Relaxed crystal structures

CaFeOSe (Pnma), relaxed in r2SCANh:
{"group": "Pnma", "cell": {"a": 5.914, "b": 3.9, "c": 13.113}, "sites": [["Ca", "4c", 0.2472, 0.25, 0.0814], ["Fe", "4c", 0.1112, 0.25, 0.7922], ["O", "4c", 0.2968, 0.25, 0.6744], ["Se", "4c", 0.2432, 0.25, 0.4033]]}

Ba2Fe2OS2F2 (I4/mmm), relaxed in r2SCAN:
{"group": "I4/mmm", "cell": {"a": 4.106, "c": 19.222}, "sites": [["Ba", "4e", 0, 0, 0.1659], ["Fe", "4c", 0, 0.5, 0], ["O", "2a", 0, 0, 0], ["S", "4e", 0, 0, 0.4147], ["F", "4d", 0, 0.5, 0.25]]}

GdBi3Fe4O12 (Pm), relaxed in r2SCAN:
{"group": "Pm", "cell": {"a": 5.404, "b": 7.756, "c": 5.647, "beta": 90.04}, "sites": [["Gd", "1a", 0.0043, 0, 0.0048], ["Bi", "1a", 0.4808, 0, 0.4947], ["Bi", "1b", 0.5006, 0.5, 0.3917], ["Bi", "1b", 0.9812, 0.5, 0.8983], ["Fe", "2c", 0.4882, 0.2469, 0.9408], ["Fe", "2c", 0.9903, 0.2489, 0.4466], ["O", "1a", 0.589, 0, 0.9139], ["O", "1a", 0.8913, 0, 0.407], ["O", "1b", 0.0847, 0.5, 0.4671], ["O", "1b", 0.3927, 0.5, 0.9691], ["O", "2c", 0.1803, 0.1996, 0.7442], ["O", "2c", 0.2838, 0.1963, 0.2344], ["O", "2c", 0.6782, 0.2939, 0.6353], ["O", "2c", 0.7941, 0.2939, 0.1379]]}
